Relaxed structures: R-3c InF3(01-12) on Pbca ZnAs(010)

3 cells of InF3(01-12) on 2 of ZnAs(010), with [01-1-1] along [100]; the film is strained by −1.2% and −1.5% in the plane and +0.6% along its normal. The learned potential PET-MAD placed the film on the substrate, for up to three pairs of terminations. DFT then relaxed up to 6 Å on each side of the interface, with the rest of the substrate held and the rest of the film rigid, and the same atoms of each slab alone.

The interface (56 As, 90 F, 30 In and 56 Zn atoms), relaxed in r2SCAN+rVV10:
232
Lattice="5.6609 0 0 0 15.0614 0 0 0 57.6" pbc="T T F"
As 2.031 0.744 7.154
As 4.864 3.019 7.154
As 2.031 8.275 7.154
As 4.864 10.549 7.154
Zn 3.239 4.708 7.842
Zn 0.407 6.588 7.836
Zn 3.239 12.239 7.842
Zn 0.407 14.118 7.836
As 0.787 4.324 8.497
As 3.617 6.973 8.496
As 0.787 11.855 8.497
As 3.617 14.503 8.496
Zn 5.599 1.324 8.789
Zn 2.772 2.435 8.789
Zn 5.599 8.854 8.789
Zn 2.772 9.966 8.789
Zn 5.476 4.753 10.721
Zn 2.648 6.544 10.723
Zn 5.476 12.284 10.721
Zn 2.648 14.075 10.723
As 0.792 0.77 11.03
As 3.623 2.996 11.031
As 0.792 8.3 11.03
As 3.623 10.527 11.031
As 2.053 4.53 12.073
As 4.884 6.766 12.073
As 2.053 12.061 12.073
As 4.884 14.297 12.073
Zn 3.051 1.005 12.376
Zn 0.22 2.761 12.376
Zn 3.051 8.535 12.376
Zn 0.22 10.291 12.376
Zn 3.051 4.77 14.311
Zn 0.22 6.526 14.311
Zn 3.051 12.301 14.311
Zn 0.22 14.057 14.311
As 2.053 0.765 14.613
As 4.884 3.001 14.613
As 2.053 8.295 14.613
As 4.884 10.531 14.613
As 0.777 4.53 15.681
As 3.608 6.766 15.681
As 0.777 12.061 15.681
As 3.608 14.297 15.681
Zn 5.441 1.005 15.983
Zn 2.61 2.761 15.983
Zn 5.441 8.535 15.983
Zn 2.61 10.291 15.983
Zn 5.441 4.77 17.918
Zn 2.61 6.526 17.918
Zn 5.441 12.301 17.918
Zn 2.61 14.057 17.918
As 0.777 0.765 18.22
As 3.608 3.001 18.22
As 0.777 8.295 18.22
As 3.608 10.531 18.22
As 2.053 4.53 19.288
As 4.884 6.766 19.288
As 2.053 12.061 19.288
As 4.884 14.297 19.288
Zn 3.051 1.005 19.59
Zn 0.22 2.761 19.59
Zn 3.051 8.535 19.59
Zn 0.22 10.291 19.59
Zn 3.051 4.77 21.525
Zn 0.22 6.526 21.525
Zn 3.051 12.301 21.525
Zn 0.22 14.057 21.525
As 2.053 0.765 21.828
As 4.884 3.001 21.828
As 2.053 8.295 21.828
As 4.884 10.531 21.828
As 0.777 4.53 22.895
As 3.608 6.766 22.895
As 0.777 12.061 22.895
As 3.608 14.297 22.895
Zn 5.441 1.005 23.198
Zn 2.61 2.761 23.198
Zn 5.441 8.535 23.198
Zn 2.61 10.291 23.198
Zn 5.441 4.77 25.133
Zn 2.61 6.526 25.133
Zn 5.441 12.301 25.133
Zn 2.61 14.057 25.133
As 0.777 0.765 25.435
As 3.608 3.001 25.435
As 0.777 8.295 25.435
As 3.608 10.531 25.435
As 4.864 6.769 26.436
As 2.024 4.522 26.466
As 2.061 12.085 26.514
As 4.898 14.28 26.544
Zn 0.246 10.322 26.749
Zn 3.046 0.994 26.849
Zn 3.021 8.53 26.764
Zn 0.19 2.771 26.851
Zn 2.918 4.944 28.686
Zn 0.018 6.333 28.679
Zn 2.945 12.421 28.824
As 1.961 8.125 28.921
As 4.864 10.708 28.916
Zn 0.166 13.925 28.864
As 2.052 0.734 29.107
As 4.846 3.204 29.086
Zn 5.204 8.515 29.815
Zn 5.3 1.065 30.046
Zn 2.52 10.187 29.983
As 3.558 6.764 30.156
Zn 2.507 2.867 30.275
As 0.786 4.668 30.299
As 0.789 11.892 30.329
As 3.602 14.319 30.306
F 3.46 4.144 31.541
F 3.584 9.727 31.567
F 0.503 0.471 31.693
F 5.379 7.867 32.588
F 2.527 2.002 32.659
F 5.459 2.929 32.847
F 2.498 7.121 32.835
F 2.723 12.129 32.78
F 5.521 13.265 32.966
In 0.731 6.077 33.082
In 3.589 13.981 33.121
In 0.786 11.423 33.166
In 3.625 8.769 33.389
In 3.604 3.637 33.487
In 0.75 1.236 33.558
F 1.781 9.665 33.701
F 1.795 4.504 33.932
F 4.596 5.42 33.869
F 4.778 10.422 33.894
F 4.495 0.612 33.972
F 1.874 14.671 34.06
F 0.988 6.901 35.082
F 3.889 13.212 35.128
F 1.083 12.025 35.164
F 1.203 2.192 35.297
F 3.98 2.893 35.332
F 3.87 8.012 35.272
F 0.328 14.735 36.446
F 0.341 4.623 36.539
F 3.157 5.467 36.478
F 0.373 9.623 36.531
F 3.183 10.515 36.493
F 3.177 0.501 36.579
In 1.37 6.343 37.061
In 4.218 8.847 37.14
In 1.38 11.348 37.097
In 4.21 13.85 37.072
In 1.379 1.306 37.166
In 4.209 3.828 37.165
F 5.248 2.137 37.725
F 2.429 2.979 37.74
F 5.248 7.157 37.725
F 2.429 8 37.74
F 5.248 12.178 37.725
F 2.429 13.02 37.74
F 1.659 0.526 39.021
F 4.545 4.6 39.014
F 1.659 5.547 39.021
F 4.545 9.621 39.014
F 1.659 10.567 39.021
F 4.545 14.641 39.014
F 3.775 2.152 40.29
F 0.959 2.992 40.312
F 3.775 7.173 40.29
F 0.959 8.012 40.312
F 3.775 12.193 40.29
F 0.959 13.033 40.312
In 1.996 1.308 40.922
In 4.826 3.821 40.921
In 1.996 6.329 40.922
In 4.826 8.841 40.921
In 1.996 11.349 40.922
In 4.826 13.861 40.921
F 0.215 0.469 41.549
F 3.033 4.647 41.534
F 0.215 5.489 41.549
F 3.033 9.668 41.534
F 0.215 10.51 41.549
F 3.033 14.688 41.534
F 2.33 2.09 42.823
F 5.106 3.037 42.83
F 2.33 7.11 42.823
F 5.106 8.057 42.83
F 2.33 12.131 42.823
F 5.106 13.078 42.83
F 4.405 0.482 44.121
F 1.56 4.662 44.099
F 4.405 5.502 44.121
F 1.56 9.683 44.099
F 4.405 10.523 44.121
F 1.56 14.703 44.099
In 2.611 1.31 44.73
In 5.443 3.818 44.731
In 2.611 6.331 44.73
In 5.443 8.839 44.731
In 2.611 11.351 44.73
In 5.443 13.859 44.731
F 0.82 2.134 45.347
F 3.652 2.978 45.349
F 0.82 7.155 45.347
F 3.652 7.999 45.349
F 0.82 12.175 45.347
F 3.652 13.019 45.349
F 2.883 0.424 46.571
F 2.883 5.445 46.571
F 2.883 10.465 46.571
F 0.069 4.514 46.701
F 0.069 9.534 46.701
F 0.069 14.555 46.701
F 4.894 2.172 47.938
F 4.894 7.192 47.938
F 4.894 12.213 47.938
F 2.208 3.022 47.977
F 2.208 8.042 47.977
F 2.208 13.063 47.977
In 3.149 1.265 48.422
In 3.149 6.286 48.422
In 3.149 11.306 48.422
In 0.351 3.811 48.671
In 0.351 8.832 48.671
In 0.351 13.852 48.671
F 1.41 0.539 49.143
F 1.41 5.559 49.143
F 1.41 10.58 49.143
F 4.215 4.773 49.252
F 4.215 9.793 49.252
F 4.215 14.814 49.252
F 0.588 2.939 50.398
F 0.588 7.96 50.398
F 0.588 12.98 50.398

The strained slab of R-3c InF3(01-12) alone (90 F and 30 In atoms), relaxed in r2SCAN+rVV10:
120
Lattice="5.6609 0 0 0 15.0614 0 0 0 32" pbc="T T F"
F 4.797 0.258 6.839
F 2.211 5.003 6.804
F 5.219 10.256 6.826
F 5.062 2.899 7.297
F 0.008 7.771 7.376
F 2.515 12.466 7.403
F 2.204 2.314 7.475
F 5.342 12.921 7.535
F 2.842 7.424 7.552
In 0.465 1.342 8.138
In 3.44 3.882 8.11
In 1.168 6.275 8.137
In 4.123 8.954 8.123
In 0.848 11.368 8.123
In 3.711 14.028 8.145
F 4.929 5.36 8.249
F 2.268 9.891 8.189
F 1.819 14.844 8.278
F 4.644 0.465 9.292
F 1.995 4.764 9.297
F 5.051 10.402 9.289
F 1.133 2.048 9.988
F 4.056 3.125 9.957
F 1.08 7.177 10.01
F 3.965 8.062 10.004
F 1.246 12.16 10.003
F 3.875 13.101 10.005
F 0.365 4.671 11.349
F 3.195 10.524 11.317
F 3.181 0.501 11.381
F 3.261 5.586 11.417
F 0.422 14.643 11.371
F 0.464 9.602 11.464
In 1.387 1.326 11.934
In 4.23 3.842 11.927
In 1.406 6.361 11.923
In 4.246 8.855 11.921
In 1.408 11.371 11.933
In 4.239 13.876 11.918
F 5.274 2.156 12.532
F 2.455 2.998 12.547
F 5.274 7.176 12.532
F 2.455 8.019 12.547
F 5.274 12.197 12.532
F 2.455 13.039 12.547
F 1.685 0.545 13.828
F 4.571 4.619 13.821
F 1.685 5.566 13.828
F 4.571 9.64 13.821
F 1.685 10.586 13.828
F 4.571 14.66 13.821
F 3.801 2.171 15.097
F 0.985 3.011 15.119
F 3.801 7.192 15.097
F 0.985 8.031 15.119
F 3.801 12.212 15.097
F 0.985 13.052 15.119
In 2.022 1.327 15.729
In 4.852 3.84 15.728
In 2.022 6.348 15.729
In 4.852 8.86 15.728
In 2.022 11.368 15.729
In 4.852 13.881 15.728
F 3.059 4.666 16.34
F 3.059 9.687 16.34
F 3.059 14.707 16.34
F 0.241 0.488 16.356
F 0.241 5.508 16.356
F 0.241 10.529 16.356
F 2.356 2.109 17.629
F 5.131 3.056 17.636
F 2.356 7.13 17.629
F 5.131 8.076 17.636
F 2.356 12.15 17.629
F 5.131 13.097 17.636
F 4.431 0.501 18.928
F 1.586 4.682 18.906
F 4.431 5.521 18.928
F 1.586 9.702 18.906
F 4.431 10.542 18.928
F 1.586 14.723 18.906
In 2.637 1.329 19.537
In 5.469 3.838 19.537
In 2.637 6.35 19.537
In 5.469 8.858 19.537
In 2.637 11.37 19.537
In 5.469 13.879 19.537
F 0.846 2.154 20.154
F 3.678 2.997 20.155
F 0.846 7.174 20.154
F 3.678 8.018 20.155
F 0.846 12.194 20.154
F 3.678 13.038 20.155
F 2.909 0.443 21.377
F 2.909 5.464 21.377
F 2.909 10.484 21.377
F 0.095 4.533 21.508
F 0.095 9.554 21.508
F 0.095 14.574 21.508
F 4.92 2.191 22.744
F 4.92 7.211 22.744
F 4.92 12.232 22.744
F 2.234 3.041 22.784
F 2.234 8.061 22.784
F 2.234 13.082 22.784
In 3.175 1.284 23.228
In 3.175 6.305 23.228
In 3.175 11.325 23.228
In 0.378 3.83 23.477
In 0.378 8.851 23.477
In 0.378 13.871 23.477
F 1.436 0.558 23.95
F 1.436 5.578 23.95
F 1.436 10.599 23.95
F 4.241 4.792 24.059
F 4.241 9.812 24.059
F 4.241 14.833 24.059
F 0.614 2.959 25.204
F 0.614 7.979 25.204
F 0.614 12.999 25.204
